Relaxed structures: BiTeI on WSi2N4

In the stack, the two sheets are strained by up to about 3% to share a cell.

The stack (Bi3I3N28Si14Te3W7), relaxed in r2SCAN+rVV10:
58
Lattice="7.6022 0 0 3.8011 6.5837 0 0 0 28.2637" pbc="T T F"
N 1.629 0.314 6.99
N 6.516 1.254 6.99
N 3.801 2.195 6.991
N 8.688 3.135 6.989
N 5.973 4.076 6.989
N 3.258 5.016 6.99
N 8.145 5.957 6.989
Si 3.258 0.627 7.491
Si 8.145 1.568 7.491
Si 5.43 2.508 7.491
Si 2.715 3.449 7.491
Si 7.602 4.389 7.491
Si 4.887 5.33 7.491
Si 9.774 6.27 7.491
N 3.258 0.627 9.223
N 8.145 1.568 9.223
N 5.43 2.508 9.223
N 2.715 3.449 9.223
N 7.602 4.389 9.223
N 4.887 5.329 9.223
N 9.774 6.27 9.223
W 0 0 10.485
W 4.887 0.941 10.485
W 2.172 1.881 10.485
W 7.06 2.822 10.485
W 4.344 3.762 10.485
W 9.231 4.703 10.485
W 6.516 5.643 10.485
N 3.259 0.626 11.748
N 8.146 1.568 11.747
N 5.43 2.509 11.748
N 2.714 3.448 11.747
N 7.602 4.389 11.749
N 4.887 5.33 11.746
N 9.774 6.271 11.746
Si 3.259 0.627 13.481
Si 8.145 1.568 13.479
Si 5.43 2.509 13.48
Si 2.715 3.448 13.479
Si 7.602 4.389 13.481
Si 4.888 5.33 13.478
Si 9.774 6.27 13.477
N 1.628 0.314 13.976
N 6.516 1.253 13.975
N 3.801 2.195 13.982
N 8.688 3.135 13.98
N 5.973 4.077 13.979
N 3.259 5.017 13.97
N 8.146 5.956 13.978
I 2.846 0.17 17.484
I 6.646 2.367 17.484
I 2.842 4.557 17.487
Bi 0.31 0.17 19.556
Bi 4.111 2.365 19.555
Bi 7.913 4.559 19.554
Te 5.379 0.17 21.252
Te 1.577 2.364 21.252
Te 5.377 4.56 21.252
